Relaxed structures: P63/mmc Ta2AlC(0001) on Pm-3m Sc3InN(111)

4 cells of Ta2AlC(0001) on 1 of Sc3InN(111), with [2-1-10] along [10-1]; the film is strained by +2.6% and +2.6% in the plane and −2.0% along its normal. The learned potential PET-MAD placed the film on the substrate, for up to three pairs of terminations. DFT then relaxed up to 6 Å on each side of the interface, with the rest of the substrate held and the rest of the film rigid, and the same atoms of each slab alone.

The interface (8 Al, 8 C, 5 In, 5 N, 15 Sc and 16 Ta atoms), relaxed in r2SCAN+rVV10:
57
Lattice="6.2975 0 0 -3.1488 5.4538 0 0 0 38.4" pbc="T T F"
In 3.156 1.816 7.049
Sc 0 1.76 7.135
Sc -1.615 4.571 7.136
Sc 1.625 4.57 7.128
N 3.147 5.448 8.399
In 0.002 3.634 9.649
Sc 1.571 0.909 9.678
Sc 4.723 0.906 9.68
Sc 3.15 3.634 9.679
N 3.149 1.816 10.953
In 0 0 12.228
Sc 3.149 0 12.228
Sc -1.574 2.727 12.228
Sc 1.574 2.727 12.228
N 0 3.635 13.519
Sc 0 1.82 14.794
In 3.148 1.818 14.78
Sc -1.577 4.546 14.788
Sc 1.572 4.544 14.794
N 6.297 0 16.012
Sc 1.54 0.888 17.392
Sc 4.759 0.888 17.396
In -0.002 3.636 17.406
Sc 3.15 3.675 17.392
N 3.151 1.816 18.523
Ta 3.152 0.042 19.914
Ta 1.623 2.698 19.908
Ta 4.688 2.702 19.914
Ta -3.144 5.45 19.934
C 0 1.825 21.128
C -1.564 4.538 21.129
C 1.568 4.54 21.128
C 3.15 1.816 21.21
Ta 1.562 0.905 22.372
Ta 4.727 0.906 22.372
Ta 0.001 3.634 22.367
Ta 3.146 3.647 22.372
Al -1.571 2.725 24.556
Al 1.577 2.725 24.556
Al -3.146 5.452 24.556
Al 0.003 5.452 24.556
Ta 1.577 0.906 26.749
Ta 4.726 0.906 26.749
Ta 0.003 3.633 26.749
Ta 3.151 3.633 26.749
C 0.004 1.815 27.977
C 3.152 1.815 27.977
C -1.571 4.542 27.977
C 1.578 4.542 27.977
Ta -1.573 2.724 29.195
Ta 1.576 2.724 29.195
Ta -3.148 5.451 29.195
Ta 0.001 5.451 29.195
Al 1.581 0.901 31.381
Al 4.729 0.901 31.381
Al 0.006 3.628 31.381
Al 3.155 3.628 31.381

The strained slab of P63/mmc Ta2AlC(0001) alone (8 Al, 8 C and 16 Ta atoms), relaxed in r2SCAN+rVV10:
32
Lattice="6.2975 0 0 -3.1488 5.4538 0 0 0 25.6" pbc="T T F"
Ta 3.14 0 7.108
Ta 6.289 0 7.108
Ta 1.565 2.727 7.109
Ta 4.714 2.727 7.109
C -0.01 1.819 8.257
C 3.138 1.819 8.257
C -1.585 4.545 8.257
C 1.564 4.545 8.257
Ta 1.564 0.909 9.498
Ta 4.713 0.909 9.498
Ta -0.01 3.636 9.498
Ta 3.139 3.636 9.498
Al 1.567 2.726 11.7
Al 4.716 2.726 11.7
Al -0.007 5.452 11.7
Al 3.142 5.452 11.7
Ta 1.567 0.907 13.893
Ta 4.716 0.907 13.893
Ta -0.008 3.634 13.893
Ta 3.141 3.634 13.893
C -0.007 1.816 15.121
C 3.142 1.816 15.121
C -1.581 4.542 15.121
C 1.568 4.542 15.121
Ta 1.565 2.725 16.339
Ta 4.714 2.725 16.339
Ta -0.009 5.452 16.339
Ta 3.14 5.452 16.339
Al 1.57 0.902 18.525
Al 4.719 0.902 18.525
Al -0.004 3.629 18.525
Al 3.145 3.629 18.525

The interface (8 Al, 8 C, 5 In, 5 N, 15 Sc and 16 Ta atoms), relaxed in r2SCAN+rVV10:
57
Lattice="6.2975 0 0 -3.1488 5.4538 0 0 0 38.4" pbc="T T F"
N 3.146 5.452 6.649
Sc 1.546 0.886 7.443
Sc 3.148 3.667 7.444
Sc 4.755 0.889 7.453
In 0.001 3.631 7.656
N 3.148 1.811 8.853
Sc 1.576 2.724 10.089
Sc 4.722 2.726 10.088
Sc 0.001 5.453 10.09
In -3.148 5.452 10.176
N 0 3.633 11.418
Sc 0 1.818 12.684
In 3.149 1.818 12.684
Sc -1.574 4.545 12.684
Sc 1.574 4.545 12.684
N -0.001 0.001 13.97
Sc 1.568 0.907 15.247
Sc 4.729 0.906 15.249
In 0 3.636 15.25
Sc 3.148 3.643 15.247
N 3.149 1.818 16.464
Sc 3.148 0.01 17.833
Sc 1.578 2.725 17.832
Sc 4.715 2.723 17.833
In 0 0.001 17.872
Ta 1.573 0.908 20.323
Ta 4.732 0.904 20.323
Ta 0.001 3.636 20.324
Ta 3.149 3.638 20.323
C 0.005 1.816 21.545
C 3.154 1.815 21.53
C -1.571 4.543 21.543
C 1.579 4.543 21.545
Ta -1.568 2.722 22.778
Ta 1.582 2.723 22.781
Ta -3.141 5.45 22.782
Ta 0.008 5.451 22.778
Al 1.579 0.907 24.968
Al 4.728 0.907 24.968
Al 0.004 3.634 24.968
Al 3.153 3.634 24.968
Ta -1.57 2.725 27.16
Ta 1.579 2.725 27.16
Ta -3.144 5.452 27.16
Ta 0.004 5.452 27.16
C 0.005 1.816 28.388
C 3.154 1.816 28.388
C -1.569 4.543 28.388
C 1.58 4.543 28.388
Ta 1.578 0.906 29.607
Ta 4.727 0.906 29.607
Ta 0.004 3.632 29.607
Ta 3.152 3.632 29.607
Al -1.563 2.725 31.793
Al 1.585 2.725 31.793
Al -3.138 5.452 31.793
Al 0.011 5.452 31.793

The interface (8 Al, 8 C, 5 In, 5 N, 15 Sc and 16 Ta atoms), relaxed in r2SCAN+rVV10:
57
Lattice="6.2975 0 0 -3.1488 5.4538 0 0 0 38.4" pbc="T T F"
N 3.146 5.452 6.728
Sc 1.546 0.886 7.522
Sc 4.755 0.889 7.531
Sc 3.148 3.667 7.523
In 0.001 3.631 7.734
N 3.148 1.811 8.932
Sc 1.576 2.724 10.168
Sc 4.722 2.726 10.167
Sc 0.001 5.453 10.168
In -3.148 5.452 10.255
N 0 3.633 11.496
Sc 0 1.818 12.763
In 3.149 1.818 12.763
Sc -1.574 4.545 12.763
Sc 1.574 4.545 12.763
N 0 0 14.047
Sc 1.574 0.909 15.32
Sc 4.723 0.909 15.318
Sc 3.149 3.637 15.319
In 0 3.636 15.351
N 3.15 1.818 16.579
In 0.002 0 17.882
Sc 3.151 0.05 17.892
Sc 1.617 2.703 17.892
Sc 4.682 2.702 17.891
Al -0.002 3.638 20.231
Al 1.592 0.914 20.258
Al 4.708 0.919 20.256
Al 3.154 3.618 20.258
Ta -1.568 2.725 22.441
Ta 1.579 2.726 22.441
Ta 0.006 5.451 22.44
Ta -3.144 5.452 22.457
C 0.005 1.815 23.66
C 3.153 1.817 23.666
C -1.571 4.544 23.66
C 1.581 4.544 23.66
Ta 1.58 0.909 24.891
Ta 4.727 0.908 24.89
Ta 0.004 3.635 24.882
Ta 3.153 3.633 24.891
Al -1.57 2.725 27.075
Al 1.579 2.725 27.075
Al -3.144 5.451 27.075
Al 0.004 5.451 27.075
Ta 1.58 0.911 29.265
Ta 4.729 0.911 29.265
Ta 0.006 3.638 29.265
Ta 3.155 3.638 29.265
C 0.006 1.821 30.457
C 3.155 1.821 30.457
C -1.568 4.548 30.457
C 1.581 4.548 30.457
Ta 0.006 0.001 31.699
Ta 3.155 0.001 31.699
Ta -1.568 2.728 31.699
Ta 1.581 2.728 31.699

The strained slab of P63/mmc Ta2AlC(0001) alone (8 Al, 8 C and 16 Ta atoms), relaxed in r2SCAN+rVV10:
32
Lattice="6.2975 0 0 -3.1488 5.4538 0 0 0 25.6" pbc="T T F"
Al 1.584 0.902 7.1
Al 4.732 0.902 7.1
Al 0.008 3.63 7.1
Al 3.158 3.629 7.1
Ta -1.568 2.722 9.281
Ta 1.58 2.723 9.281
Ta -3.143 5.449 9.281
Ta 0.006 5.449 9.281
C 0.006 1.813 10.502
C 3.154 1.813 10.502
C -1.569 4.54 10.502
C 1.58 4.54 10.502
Ta 1.581 0.904 11.729
Ta 4.729 0.904 11.729
Ta 0.006 3.631 11.729
Ta 3.155 3.631 11.729
Al -1.57 2.72 13.903
Al 1.579 2.72 13.903
Al -3.145 5.447 13.903
Al 0.004 5.447 13.903
Ta 1.58 0.907 16.093
Ta 4.729 0.907 16.093
Ta 0.006 3.634 16.093
Ta 3.155 3.634 16.093
C 0.006 1.817 17.285
C 3.155 1.817 17.285
C -1.568 4.544 17.285
C 1.581 4.544 17.285
Ta -1.568 2.724 18.526
Ta 1.58 2.724 18.526
Ta -3.143 5.451 18.526
Ta 0.006 5.451 18.526
